Relaxed point defects in CoIrPd8 (Cmmm)

Each is one defect in a periodic cell, named by the atoms that it adds and removes. Nearby atoms may have rearranged, and its site needn't be the most stable one. Unless it was free, the lattice is the bulk crystal's, which may come from another functional.

One interstitial H atom (Co4HIr4Pd32, net moment 19.6 μB), relaxed in r2SCAN with the lattice free:
41
Lattice="7.7191 0 -0.0005 19.2974 0 7.7267 -9.6487 -9.7893 -3.8633" pbc="T T T"
Pd 0.007 -5.924 -1.95
Pd -1.934 -7.944 -1.944
Pd 1.926 -7.943 -1.94
Pd -3.874 -5.926 -1.949
Co 5.785 -9.787 -0.008
Pd -0.001 -7.94 -0.01
Pd 3.852 -7.94 -0.006
Pd 1.926 -5.902 -0.008
Pd 5.785 -5.934 -0.008
H 5.785 -4.086 -0.008
Pd 0.02 -3.894 -0.008
Pd 3.832 -3.894 -0.008
Pd 1.926 -1.855 -0.008
Pd 5.785 -1.837 -0.008
Pd 5.786 -7.944 1.928
Pd 9.644 -7.943 1.923
Pd 7.726 -5.926 1.934
Pd 11.564 -5.924 1.934
Pd 5.785 -3.876 1.943
Pd 9.644 -3.877 1.933
Pd 7.72 -1.846 1.93
Pd 11.57 -1.849 1.931
Ir 5.784 0 1.928
Ir 9.646 0 1.921
Pd 11.574 -7.939 3.855
Pd 15.434 -7.942 3.855
Pd 9.644 -5.902 3.86
Pd 13.505 -5.902 3.851
Pd 11.574 -3.896 3.855
Pd 15.434 -3.896 3.855
Pd 9.643 -1.853 3.856
Pd 13.506 -1.853 3.855
Co 11.574 -0.004 3.855
Pd 17.364 -3.876 5.768
Pd 21.224 -3.877 5.777
Pd 15.429 -1.846 5.781
Pd 19.298 -1.849 5.779
Ir 17.365 0 5.783
Ir 21.222 0 5.79
Co 19.296 -0.004 7.715
Co 23.151 -0.004 7.723
